Relaxed point defects in Cd3B2O6 (Pnnm)

Each is one defect in a periodic cell, named by the atoms that it adds and removes. Nearby atoms may have rearranged, and its site needn't be the most stable one. Unless it was free, the lattice is the bulk crystal's, which may come from another functional.

One O vacancy (B16Cd24O47, charge +2), loosely relaxed in r2SCAN:
87
Lattice="-5.9948 0 9.0329 -5.9948 0 -9.0329 -5.9948 -9.5771 0" pbc="T T T"
Cd -8.902 -4.596 -7.261
Cd -5.968 -2.35 -6.217
Cd -12.111 -7.257 -6.112
O -10.372 -3.971 -5.758
O -10.342 -8.68 -5.726
O -7.715 -5.657 -5.726
O -7.675 -0.841 -5.712
O -10.958 -5.992 -4.581
B -10.597 -4.663 -4.566
O -7.101 -3.62 -4.566
B -10.561 -9.386 -4.531
Cd -8.99 -7.184 -4.496
B -7.449 -4.945 -4.544
Cd -9.015 -2.414 -4.528
O -4.911 -1.135 -4.531
B -7.454 -0.179 -4.51
O -13.113 -8.426 -4.445
O -7.685 -5.635 -3.356
O -10.326 -3.978 -3.388
O -7.696 -0.908 -3.35
O -10.301 -8.703 -3.345
Cd -11.993 -7.192 -2.798
Cd -6 -2.355 -2.832
Cd -9.001 -4.771 -1.735
Cd -8.967 -0.121 -1.731
Cd -3.002 -0.005 -1.706
O -7.315 -8.026 -1.182
O -10.703 -6.322 -1.176
O -13.255 -3.311 -1.175
O -7.338 -3.203 -1.224
O -10.681 -1.56 -1.197
O -13.286 -8.04 -1.124
O -4.702 -6.229 -1.115
O -4.654 -1.595 -1.146
B -15.877 -7.021 -0.371
Cd -6.036 -4.728 -0.158
O -16.049 -8.314 -0.032
O -10.044 -8.333 0.02
B -7.502 -7.312 -0.007
B -10.445 -7.019 0.01
O -14.625 -6.415 0.049
O -7.877 -5.989 0.001
Cd -11.889 -4.748 -0.012
O -9.993 -3.533 0.012
B -13.487 -2.566 -0.013
B -7.546 -2.536 -0.014
B -4.4 -2.254 0.048
B -10.404 -2.22 -0.002
O -1.877 -1.26 -0.01
O -7.89 -1.204 0.02
B -13.677 -7.512 0.071
O -4.061 -3.612 0.058
Cd -5.942 -0.022 0.052
O -7.246 -3.251 1.144
O -13.278 -8.051 1.247
O -7.191 -7.994 1.173
O -10.722 -6.309 1.177
O -13.2 -3.282 1.16
O -4.611 -1.556 1.224
O -10.672 -1.509 1.163
Cd -8.958 -9.545 1.716
Cd -8.96 -4.774 1.718
Cd -9.001 -0.051 1.743
Cd -6.011 -2.376 2.817
Cd -11.956 -7.185 2.861
O -10.316 -3.936 3.315
O -7.68 -0.862 3.349
O -10.275 -8.709 3.375
O -7.723 -5.663 3.383
B -10.545 -9.411 4.547
O -13.072 -8.417 4.526
O -10.946 -5.933 4.546
B -10.587 -4.607 4.501
O -7.096 -3.633 4.535
Cd -9.002 -2.384 4.487
O -4.905 -1.164 4.527
B -7.434 -0.166 4.536
Cd -9.029 -7.17 4.6
B -7.458 -4.955 4.555
O -10.359 -3.884 5.675
O -7.686 -0.864 5.715
O -10.323 -8.726 5.752
O -7.699 -5.639 5.756
Cd -12.026 -7.189 6.218
Cd -5.991 -2.394 6.194
Cd -9.016 -4.605 7.253
Cd -11.96 -9.555 8.96

One Cd vacancy (B16Cd23O48, charge -2), relaxed in r2SCAN:
87
Lattice="-5.9948 0 9.0329 -5.9948 0 -9.0329 -5.9948 -9.5771 0" pbc="T T T"
O -10.687 -6.325 -7.852
O -7.299 -3.254 -7.851
Cd -8.992 -4.791 -7.339
Cd -12.017 -7.257 -6.296
Cd -5.969 -2.321 -6.296
O -10.289 -8.701 -5.658
O -7.686 -5.646 -5.704
O -10.3 -3.933 -5.705
O -7.696 -0.877 -5.657
B -10.54 -9.411 -4.488
O -13.069 -8.42 -4.512
Cd -8.994 -7.175 -4.474
O -10.931 -5.959 -4.54
B -7.426 -4.945 -4.527
B -10.559 -4.634 -4.528
O -7.054 -3.62 -4.54
Cd -8.99 -2.404 -4.475
O -4.916 -1.159 -4.513
B -7.445 -0.169 -4.488
O -10.288 -8.738 -3.298
O -7.682 -5.63 -3.344
O -10.303 -3.949 -3.345
O -7.697 -0.84 -3.297
Cd -11.991 -7.194 -2.811
Cd -5.995 -2.386 -2.813
Cd -15.073 -9.566 -1.659
Cd -8.992 -4.789 -1.686
Cd -2.911 -0.012 -1.659
O -13.293 -8.034 -1.188
O -7.444 -7.958 -1.215
O -10.696 -6.329 -1.186
O -7.289 -3.25 -1.186
O -10.537 -1.622 -1.218
O -4.692 -1.545 -1.188
O -10.123 -8.351 -0.002
O -15.863 -8.262 -0.002
B -13.573 -7.356 -0.002
B -7.597 -7.334 -0.002
B -10.46 -7.028 -0.002
B -4.403 -7.03 -0.002
O -13.904 -6.012 -0.002
O -7.901 -5.958 0
Cd -11.995 -4.779 0
Cd -5.991 -4.803 -0.002
O -10.084 -3.62 0
O -4.081 -3.567 -0.002
B -7.525 -2.552 -0.001
B -13.582 -2.548 -0.002
B -10.388 -2.245 -0.004
B -4.413 -2.223 -0.002
O -2.12 -1.316 -0.002
O -7.862 -1.228 0
Cd -5.996 0.001 -0.002
O -13.293 -8.034 1.185
O -7.441 -7.96 1.209
O -10.696 -6.329 1.183
O -7.289 -3.25 1.184
O -10.546 -1.615 1.205
O -4.692 -1.545 1.184
Cd -15.074 -9.566 1.655
Cd -8.992 -4.791 1.684
Cd -2.91 -0.011 1.656
Cd -11.992 -7.193 2.809
Cd -5.995 -2.386 2.81
O -10.288 -8.738 3.294
O -7.682 -5.631 3.342
O -10.303 -3.947 3.341
O -7.697 -0.841 3.293
B -10.54 -9.41 4.484
O -13.069 -8.42 4.509
Cd -8.994 -7.176 4.472
O -10.93 -5.958 4.536
B -7.426 -4.945 4.524
B -10.559 -4.633 4.524
O -7.055 -3.621 4.536
Cd -8.991 -2.403 4.473
O -4.917 -1.159 4.509
B -7.445 -0.169 4.484
O -10.29 -8.702 5.654
O -7.686 -5.646 5.701
O -10.299 -3.933 5.701
O -7.695 -0.877 5.654
Cd -12.016 -7.256 6.291
Cd -5.969 -2.322 6.291
Cd -8.992 -4.791 7.337
O -10.688 -6.325 7.848
O -7.298 -3.254 7.848

One Cd vacancy (B16Cd23O48, charge -1, atomic moments summing to 0.9 μB), loosely relaxed in r2SCAN:
87
Lattice="-5.9948 0 9.0329 -5.9948 0 -9.0329 -5.9948 -9.5771 0" pbc="T T T"
O -10.703 -6.332 -7.855
O -7.282 -3.247 -7.854
Cd -8.991 -4.79 -7.34
Cd -11.994 -7.254 -6.272
Cd -5.991 -2.326 -6.272
O -10.293 -8.709 -5.666
O -7.689 -5.65 -5.696
O -10.297 -3.929 -5.696
O -7.692 -0.87 -5.667
B -10.542 -9.415 -4.493
O -13.064 -8.417 -4.52
Cd -8.996 -7.187 -4.501
O -10.926 -5.953 -4.527
B -7.427 -4.949 -4.521
B -10.558 -4.629 -4.521
O -7.059 -3.625 -4.527
Cd -8.987 -2.391 -4.501
O -4.921 -1.163 -4.52
B -7.443 -0.165 -4.494
O -10.287 -8.738 -3.306
O -7.68 -5.643 -3.337
O -10.304 -3.935 -3.338
O -7.698 -0.84 -3.306
Cd -11.989 -7.199 -2.809
Cd -5.997 -2.38 -2.81
Cd -15.048 -9.546 -1.672
Cd -8.992 -4.788 -1.713
Cd -2.934 -0.032 -1.67
O -13.282 -8.033 -1.186
O -7.435 -7.961 -1.206
O -10.685 -6.317 -1.186
O -7.301 -3.261 -1.186
O -10.548 -1.618 -1.207
O -4.703 -1.545 -1.186
O -15.859 -8.268 -0.002
O -10.107 -8.343 -0.002
B -13.572 -7.356 -0.002
B -7.598 -7.332 -0.002
B -10.452 -7.02 -0.002
B -4.409 -7.039 -0.002
O -13.913 -6.014 -0.001
O -7.911 -5.968 -0.002
Cd -12.014 -4.791 -0.002
Cd -5.973 -4.789 -0.002
O -10.075 -3.611 0
O -4.072 -3.566 -0.002
B -7.533 -2.559 -0.002
B -13.576 -2.539 -0.001
B -10.388 -2.247 -0.002
B -4.413 -2.224 -0.002
O -2.125 -1.311 -0.001
O -7.878 -1.236 -0.001
Cd -5.997 0 -0.002
O -13.282 -8.033 1.183
O -7.436 -7.96 1.202
O -10.685 -6.318 1.182
O -7.301 -3.261 1.182
O -10.552 -1.616 1.2
O -4.703 -1.546 1.182
Cd -15.05 -9.546 1.669
Cd -8.992 -4.79 1.711
Cd -2.934 -0.032 1.668
Cd -11.989 -7.198 2.807
Cd -5.999 -2.381 2.808
O -10.287 -8.738 3.302
O -7.68 -5.644 3.334
O -10.305 -3.935 3.334
O -7.699 -0.84 3.301
B -10.542 -9.415 4.49
O -13.064 -8.417 4.516
Cd -8.997 -7.187 4.498
O -10.926 -5.953 4.523
B -7.428 -4.949 4.518
B -10.558 -4.629 4.517
O -7.059 -3.625 4.523
Cd -8.987 -2.391 4.496
O -4.921 -1.163 4.516
B -7.443 -0.165 4.489
O -10.293 -8.709 5.663
O -7.688 -5.65 5.693
O -10.297 -3.929 5.693
O -7.692 -0.869 5.663
Cd -11.994 -7.253 6.268
Cd -5.992 -2.326 6.267
Cd -8.992 -4.79 7.337
O -10.703 -6.332 7.851
O -7.282 -3.247 7.851

One B vacancy (B15Cd24O48, charge -3), relaxed in r2SCAN:
87
Lattice="-5.9948 0 9.0329 -5.9948 0 -9.0329 -5.9948 -9.5771 0" pbc="T T T"
O -7.343 -3.245 -7.851
Cd -9.068 -4.843 -7.351
Cd -12.067 -7.179 -6.194
Cd -6.053 -2.37 -6.234
O -7.612 -5.611 -5.771
O -10.313 -8.769 -5.671
O -7.704 -0.85 -5.64
O -10.18 -3.865 -5.521
Cd -9.049 -7.142 -4.757
B -7.454 -4.945 -4.562
B -10.556 -9.427 -4.474
O -13.093 -8.396 -4.482
O -7.064 -3.624 -4.5
O -4.953 -1.168 -4.47
B -7.438 -0.15 -4.468
O -10.895 -5.895 -4.379
B -10.522 -4.579 -4.378
Cd -8.986 -2.365 -4.342
O -7.824 -5.656 -3.433
O -10.285 -8.717 -3.314
O -7.658 -0.844 -3.277
O -10.344 -3.879 -3.182
Cd -11.953 -7.175 -2.789
Cd -5.925 -2.511 -2.779
O -4.874 -5.974 -1.652
Cd -8.96 -4.821 -1.684
Cd -2.979 -0.023 -1.703
Cd -8.99 -0.009 -1.649
O -7.361 -8.073 -1.186
O -13.253 -8.024 -1.182
O -10.669 -6.326 -1.176
O -7.24 -3.365 -1.184
O -10.712 -1.604 -1.187
O -4.678 -1.513 -1.184
Cd -11.999 -9.57 0
Cd -17.797 -9.385 0.001
O -15.849 -8.529 -0.001
O -10.079 -8.351 0
B -7.617 -7.393 0
B -13.584 -7.348 0.001
B -10.423 -7.019 0
O -8.02 -6.087 0
O -13.889 -6.01 0
Cd -5.874 -5.078 -0.003
Cd -12.009 -4.788 -0.001
O -10.078 -3.602 0
O -4.017 -3.501 -0.001
B -7.456 -2.67 0
B -13.554 -2.537 0
B -10.467 -2.276 0
B -4.419 -2.217 -0.001
O -7.79 -1.344 -0.001
O -1.843 -1.191 0
O -7.361 -8.074 1.186
O -13.253 -8.025 1.183
O -10.669 -6.325 1.176
O -7.241 -3.365 1.184
O -10.712 -1.604 1.186
O -4.678 -1.514 1.184
Cd -8.99 -0.01 1.649
O -4.876 -5.97 1.652
Cd -8.959 -4.821 1.684
Cd -2.979 -0.023 1.703
Cd -11.953 -7.175 2.787
Cd -5.924 -2.513 2.779
O -10.344 -3.879 3.183
O -10.285 -8.716 3.314
O -7.658 -0.844 3.277
O -7.825 -5.656 3.433
Cd -8.986 -2.365 4.341
O -10.896 -5.895 4.379
B -10.523 -4.579 4.378
B -10.555 -9.427 4.473
O -13.092 -8.397 4.482
O -7.064 -3.625 4.499
O -4.953 -1.168 4.469
B -7.437 -0.15 4.468
B -7.454 -4.945 4.562
Cd -9.048 -7.141 4.756
O -10.182 -3.866 5.521
O -7.703 -0.849 5.64
O -10.312 -8.769 5.671
O -7.612 -5.611 5.771
Cd -12.067 -7.179 6.195
Cd -6.053 -2.371 6.234
Cd -9.067 -4.844 7.351
O -7.343 -3.245 7.851

One B vacancy (B15Cd24O48, charge -2, atomic moments summing to 0.9 μB), relaxed in r2SCAN:
87
Lattice="-5.9948 0 9.0329 -5.9948 0 -9.0329 -5.9948 -9.5771 0" pbc="T T T"
O -7.318 -3.236 -7.851
Cd -9.011 -4.796 -7.355
Cd -12.047 -7.211 -6.22
Cd -6.031 -2.379 -6.219
O -10.329 -8.745 -5.678
O -7.638 -5.623 -5.745
O -10.226 -3.888 -5.599
O -7.704 -0.86 -5.647
Cd -9.024 -7.166 -4.667
B -10.562 -9.419 -4.486
O -13.084 -8.412 -4.487
O -10.912 -5.924 -4.463
B -7.447 -4.953 -4.542
O -7.071 -3.629 -4.498
O -4.945 -1.165 -4.482
B -7.446 -0.163 -4.472
B -10.539 -4.605 -4.449
Cd -8.996 -2.384 -4.393
O -7.77 -5.666 -3.396
O -10.288 -8.717 -3.319
O -10.336 -3.918 -3.251
O -7.684 -0.851 -3.282
Cd -11.964 -7.174 -2.795
Cd -5.957 -2.454 -2.785
Cd -8.967 -4.819 -1.697
Cd -2.977 -0.017 -1.7
Cd -15 -9.568 -1.645
O -4.857 -5.961 -1.565
O -7.351 -8.061 -1.186
O -13.267 -8.012 -1.182
O -10.67 -6.33 -1.179
O -7.242 -3.347 -1.181
O -10.689 -1.629 -1.19
O -4.675 -1.509 -1.184
Cd -12.002 -9.559 0
Cd -17.828 -9.438 0.001
O -15.913 -8.514 -0.001
O -10.072 -8.352 0
B -7.599 -7.377 0
B -13.586 -7.334 0
B -10.423 -7.024 0
O -7.986 -6.064 0
O -13.894 -5.994 0
Cd -5.927 -4.967 0.002
Cd -11.996 -4.795 0.001
O -10.055 -3.622 0
O -4.023 -3.503 -0.001
B -7.469 -2.644 0
B -13.53 -2.528 0
B -10.444 -2.294 0
B -4.419 -2.21 -0.001
O -7.805 -1.322 -0.001
O -1.83 -1.186 0
O -7.352 -8.061 1.186
O -13.267 -8.013 1.181
O -10.67 -6.331 1.179
O -7.244 -3.346 1.182
O -10.689 -1.629 1.19
O -4.675 -1.51 1.183
Cd -15 -9.568 1.645
O -4.854 -5.966 1.56
Cd -8.968 -4.819 1.697
Cd -2.977 -0.018 1.7
Cd -11.965 -7.174 2.794
Cd -5.956 -2.455 2.784
O -10.288 -8.717 3.319
O -10.337 -3.918 3.253
O -7.684 -0.852 3.281
O -7.771 -5.666 3.396
B -10.539 -4.606 4.45
Cd -8.997 -2.385 4.393
B -10.562 -9.419 4.486
O -13.085 -8.413 4.485
O -10.912 -5.925 4.465
B -7.447 -4.953 4.542
O -7.071 -3.629 4.498
O -4.946 -1.165 4.482
B -7.446 -0.163 4.471
Cd -9.024 -7.167 4.664
O -10.226 -3.889 5.6
O -7.704 -0.861 5.647
O -10.33 -8.745 5.678
O -7.638 -5.623 5.745
Cd -12.049 -7.213 6.218
Cd -6.031 -2.378 6.219
Cd -9.009 -4.794 7.355
O -7.317 -3.236 7.852

One interstitial O atom (B16Cd24O49, charge -2), loosely relaxed in r2SCAN:
89
Lattice="-5.9948 0 9.0329 -5.9948 0 -9.0329 -5.9948 -9.5771 0" pbc="T T T"
O -7.829 -3.081 -7.667
Cd -9.065 -4.808 -7.336
Cd -6.036 -2.429 -6.373
Cd -11.979 -7.179 -6.204
O -7.702 -5.688 -5.7
O -7.653 -0.851 -5.687
O -10.269 -8.683 -5.644
O -10.36 -3.954 -5.644
Cd -8.994 -2.409 -4.6
B -10.527 -9.418 -4.484
O -13.037 -8.423 -4.508
Cd -8.981 -7.195 -4.461
O -10.936 -5.967 -4.458
B -7.445 -4.975 -4.534
B -10.6 -4.63 -4.456
O -7.091 -3.649 -4.539
O -4.923 -1.155 -4.512
B -7.408 -0.175 -4.506
O -10.259 -8.751 -3.284
O -7.675 -5.667 -3.342
O -10.357 -3.929 -3.281
O -7.674 -0.864 -3.333
Cd -11.984 -7.253 -2.814
Cd -6.019 -2.403 -2.78
Cd -8.967 -4.742 -1.722
Cd -8.988 -0.071 -1.676
Cd -2.911 -0.063 -1.643
O -13.261 -8.064 -1.177
O -7.305 -7.999 -1.166
O -10.61 -6.347 -1.235
O -4.759 -6.267 -1.191
O -7.334 -3.266 -1.196
O -4.609 -1.549 -1.196
O -10.685 -1.439 -1.171
Cd -12.08 -4.937 -0.359
O -10.069 -8.347 0.016
O -15.985 -8.233 -0.031
B -13.553 -7.385 0.001
B -7.58 -7.33 0.019
B -10.401 -7.02 -0.012
B -4.449 -6.949 -0.018
O -13.967 -6.078 -0.004
O -7.997 -6.023 0.018
Cd -6.109 -4.754 0.028
O -4.236 -3.611 -0.026
O -9.395 -3.131 0.035
B -7.932 -2.64 0.028
B -4.445 -2.271 -0.01
O -7.87 -1.2 0.004
O -1.661 -1.174 -0.042
Cd -5.974 -0.063 -0.01
Cd -17.869 -9.472 0.062
B -13.326 -2.591 0.115
B -10.541 -2.195 0.099
O -11.76 -2.965 0.328
O -10.706 -6.277 1.121
O -13.257 -8.045 1.191
O -7.324 -8 1.212
O -4.743 -6.294 1.18
O -7.325 -3.266 1.243
O -4.646 -1.559 1.174
O -10.543 -1.304 1.284
Cd -2.906 -0.134 1.64
Cd -14.9 -9.533 1.711
Cd -9.019 -4.759 1.707
Cd -11.954 -7.17 2.789
Cd -6.006 -2.419 2.789
O -10.258 -8.746 3.29
O -10.34 -3.927 3.299
O -7.638 -0.856 3.345
O -7.695 -5.644 3.375
B -10.519 -9.425 4.483
O -13.022 -8.419 4.521
Cd -8.984 -7.2 4.497
O -10.914 -5.952 4.488
B -10.582 -4.615 4.482
Cd -9.017 -2.378 4.464
O -4.904 -1.168 4.508
B -7.392 -0.169 4.524
B -7.458 -4.955 4.568
O -7.109 -3.627 4.578
O -10.267 -8.716 5.663
O -7.698 -5.672 5.739
O -10.344 -3.917 5.654
O -7.666 -0.855 5.697
Cd -11.971 -7.204 6.222
Cd -6.046 -2.369 6.365
Cd -9.108 -4.744 7.328
O -7.518 -3.312 7.857

One interstitial O atom (B16Cd24O49, charge -1, atomic moments summing to 0.9 μB), loosely relaxed in r2SCAN:
89
Lattice="-5.9948 0 9.0329 -5.9948 0 -9.0329 -5.9948 -9.5771 0" pbc="T T T"
O -7.757 -3.116 -7.655
Cd -9.06 -4.808 -7.323
Cd -6.05 -2.422 -6.3
Cd -11.99 -7.175 -6.203
O -10.269 -8.701 -5.675
O -7.695 -5.678 -5.703
O -7.665 -0.853 -5.688
O -10.348 -3.948 -5.639
Cd -8.995 -2.406 -4.57
B -10.53 -9.428 -4.509
O -13.041 -8.42 -4.514
Cd -8.982 -7.194 -4.479
O -10.928 -5.965 -4.464
B -7.441 -4.969 -4.534
B -10.592 -4.629 -4.453
O -7.089 -3.643 -4.525
O -4.927 -1.165 -4.529
B -7.413 -0.171 -4.51
O -10.268 -8.755 -3.314
O -7.673 -5.666 -3.345
O -10.351 -3.93 -3.272
O -7.67 -0.861 -3.334
Cd -11.986 -7.256 -2.823
Cd -6.016 -2.403 -2.771
Cd -8.937 -4.751 -1.725
Cd -8.97 -0.041 -1.689
Cd -2.935 -0.039 -1.657
O -13.258 -8.07 -1.17
O -7.319 -7.994 -1.175
O -10.609 -6.35 -1.243
O -4.758 -6.281 -1.18
O -7.323 -3.246 -1.183
O -4.613 -1.543 -1.196
O -10.666 -1.427 -1.194
Cd -12.092 -4.97 -0.315
Cd -17.904 -9.476 0.008
O -16.001 -8.257 -0.015
O -10.078 -8.347 0.016
B -13.559 -7.392 0.007
B -7.583 -7.325 0.016
B -10.409 -7.021 -0.019
B -4.454 -6.963 -0.005
O -13.978 -6.083 0
O -7.989 -6.015 0.021
Cd -6.089 -4.73 0.033
O -4.174 -3.6 -0.026
O -9.401 -3.152 0.02
B -7.946 -2.636 0.026
B -4.427 -2.263 -0.013
B -10.506 -2.188 0.048
O -7.916 -1.188 0.02
O -1.699 -1.186 -0.04
Cd -5.996 -0.082 0.006
B -13.341 -2.569 0.123
O -11.755 -2.928 0.273
O -10.723 -6.269 1.11
O -13.267 -8.056 1.195
O -7.321 -8.006 1.202
O -4.743 -6.296 1.186
O -7.341 -3.261 1.233
O -4.638 -1.56 1.174
O -10.576 -1.357 1.272
Cd -14.919 -9.545 1.708
Cd -9.001 -4.78 1.726
Cd -2.926 -0.098 1.654
Cd -11.962 -7.173 2.792
Cd -6.009 -2.416 2.784
O -10.268 -8.735 3.3
O -10.346 -3.923 3.295
O -7.651 -0.857 3.347
O -7.697 -5.642 3.396
B -10.526 -9.418 4.489
O -13.033 -8.419 4.521
Cd -8.982 -7.193 4.511
O -10.912 -5.95 4.49
B -10.577 -4.615 4.48
Cd -9.004 -2.383 4.462
O -4.907 -1.163 4.506
B -7.403 -0.168 4.527
B -7.45 -4.952 4.586
O -7.097 -3.625 4.588
O -10.27 -8.714 5.672
O -10.325 -3.916 5.653
O -7.671 -0.858 5.703
O -7.689 -5.663 5.763
Cd -11.979 -7.198 6.215
Cd -6.023 -2.351 6.305
Cd -9.099 -4.769 7.331
O -7.453 -3.336 7.894

One interstitial Cd atom (B16Cd25O48, charge +2), loosely relaxed in r2SCAN:
89
Lattice="-5.9948 0 9.0329 -5.9948 0 -9.0329 -5.9948 -9.5771 0" pbc="T T T"
Cd -6 -0.03 -8.96
O -10.668 -6.342 -7.848
Cd -8.96 -4.785 -7.369
Cd -6.102 -2.443 -6.26
Cd -11.991 -7.19 -6.208
O -10.297 -8.773 -5.731
O -7.705 -5.637 -5.737
O -10.323 -3.927 -5.737
O -7.662 -0.867 -5.738
B -10.461 -9.502 -4.553
O -13.063 -8.424 -4.552
Cd -9.014 -7.184 -4.552
O -10.916 -5.949 -4.552
B -7.463 -4.957 -4.552
B -10.563 -4.626 -4.551
O -7.1 -3.625 -4.551
Cd -8.985 -2.395 -4.551
O -4.662 -1.294 -4.553
B -7.421 -0.17 -4.552
O -10.297 -8.775 -3.374
O -7.706 -5.637 -3.367
O -10.324 -3.927 -3.365
O -7.661 -0.868 -3.365
Cd -11.991 -7.192 -2.894
Cd -6.097 -2.441 -2.847
Cd -8.946 -9.345 -1.711
Cd -8.964 -4.788 -1.735
Cd -9.014 -0.01 -1.741
O -4.511 -1.629 -1.367
O -13.311 -8.028 -1.26
O -10.671 -6.341 -1.261
O -7.224 -8.026 -1.174
O -4.763 -6.351 -1.175
O -7.242 -3.25 -1.076
O -10.742 -1.545 -1.077
Cd -5.993 -0.023 -0.151
B -13.504 -7.335 -0.07
B -10.474 -7.033 -0.07
Cd -11.989 -4.769 -0.147
O -4.049 -3.607 -0.051
B -4.394 -2.279 -0.127
O -1.945 -1.193 -0.052
O -16.095 -8.358 -0.034
O -10.1 -8.355 -0.042
B -7.509 -7.337 -0.005
B -4.479 -7.036 -0.004
O -13.879 -6.013 -0.045
O -7.882 -6.014 -0.032
O -10.043 -3.601 -0.021
O -7.942 -1.194 -0.02
Cd -5.997 -4.768 0.072
B -7.595 -2.522 0.054
B -10.392 -2.274 0.054
O -13.235 -3.252 1.001
O -4.748 -1.548 1.001
O -13.22 -8.023 1.099
O -10.759 -6.348 1.101
O -7.31 -8.031 1.183
O -7.48 -3.169 1.295
O -10.508 -1.626 1.294
Cd -14.938 -9.34 1.647
Cd -9.038 -5.035 1.642
Cd -3.022 -0.009 1.662
Cd -11.988 -7.185 2.782
Cd -5.898 -2.349 2.772
Cd -8.992 -2.393 2.991
O -10.279 -8.737 3.297
O -7.686 -5.597 3.304
O -10.403 -4.032 3.268
O -7.583 -0.765 3.269
B -10.522 -9.416 4.483
O -13.065 -8.354 4.48
Cd -8.968 -7.192 4.482
O -10.912 -6.018 4.48
B -7.523 -4.868 4.482
B -10.592 -4.681 4.483
O -7.325 -3.499 4.48
O -4.891 -1.171 4.481
B -7.392 -0.113 4.482
O -10.279 -8.738 5.67
O -7.686 -5.598 5.66
O -10.403 -4.03 5.697
O -7.583 -0.765 5.695
Cd -8.99 -2.399 5.966
Cd -11.994 -7.19 6.172
Cd -5.897 -2.35 6.188
Cd -9.035 -5.023 7.314
O -7.477 -3.169 7.665
B -7.593 -2.521 8.905

One interstitial B atom (B17Cd24O48, charge +3), loosely relaxed in r2SCAN:
89
Lattice="-5.9948 0 9.0329 -5.9948 0 -9.0329 -5.9948 -9.5771 0" pbc="T T T"
Cd -5.976 -0.033 -8.922
O -7.445 -1.626 -8.294
Cd -9.003 -4.917 -7.357
Cd -12.006 -7.172 -6.199
Cd -6.153 -2.125 -6.203
O -10.336 -8.7 -5.72
O -7.74 -5.612 -5.69
O -10.273 -3.966 -5.625
O -7.854 -0.839 -5.565
B -10.533 -9.417 -4.553
Cd -9.03 -7.129 -4.552
O -13.157 -8.393 -4.496
O -11.001 -5.969 -4.46
B -7.44 -4.921 -4.522
B -10.609 -4.646 -4.458
O -7.05 -3.596 -4.528
O -4.909 -1.162 -4.54
Cd -9.006 -2.44 -4.369
B -7.519 -0.141 -4.418
O -10.243 -8.743 -3.364
O -7.66 -5.616 -3.33
O -10.416 -3.969 -3.235
O -7.648 -0.833 -3.223
Cd -11.969 -7.429 -2.869
Cd -5.96 -2.37 -2.85
Cd -9.011 -9.539 -1.718
Cd -8.926 -4.771 -1.708
Cd -8.995 -0.015 -1.64
Cd -12.294 -4.998 -1.378
O -13.24 -8.015 -1.173
O -10.614 -6.284 -1.226
O -7.292 -3.227 -1.178
O -4.504 -1.551 -1.236
O -7.409 -8.141 -1.105
O -10.567 -1.737 -1.034
O -16.131 -8.349 -0.06
B -4.499 -7.023 -0.063
O -14.036 -5.978 -0.14
B -13.603 -7.273 -0.043
O -7.927 -6.048 0.013
Cd -5.973 -4.777 -0.038
O -4.008 -3.557 0.014
B -7.452 -2.49 0
B -4.314 -2.21 -0.016
O -7.811 -1.177 0.015
Cd -11.946 -9.5 0.063
B -7.618 -7.394 0.059
B -10.566 -6.752 0.077
B -13.109 -2.832 0.215
B -10.396 -2.28 0.208
O -10.25 -8.046 0.344
O -10.224 -3.702 0.37
O -4.762 -6.339 1.124
O -10.966 -5.865 1.132
O -12.505 -3.817 1.107
O -4.576 -1.478 1.133
O -13.402 -7.928 1.172
O -7.152 -3.179 1.182
O -7.36 -8.054 1.251
B -11.156 -4.399 1.321
O -10.534 -1.518 1.334
Cd -14.95 -9.494 1.715
Cd -9.018 -9.523 1.797
Cd -8.563 -4.788 1.759
Cd -12.064 -7.241 2.774
O -10.669 -4.105 2.765
Cd -5.866 -2.342 2.836
O -7.634 -0.822 3.343
O -10.371 -8.698 3.385
O -7.757 -5.664 3.528
B -10.686 -4.684 4.095
O -10.992 -5.984 4.309
Cd -8.934 -2.315 4.414
O -13.114 -8.373 4.536
B -7.431 -0.127 4.537
B -10.569 -9.4 4.559
B -7.439 -4.894 4.647
O -7.048 -3.591 4.558
O -4.897 -1.164 4.56
Cd -9.075 -7.159 4.665
O -10.227 -3.906 5.152
O -7.675 -0.826 5.722
O -10.337 -8.731 5.762
O -7.667 -5.543 5.871
Cd -12.086 -7.234 6.225
Cd -5.964 -2.228 6.257
Cd -9.289 -4.669 7.196
O -10.767 -6.322 7.779
O -7.303 -3.143 7.925
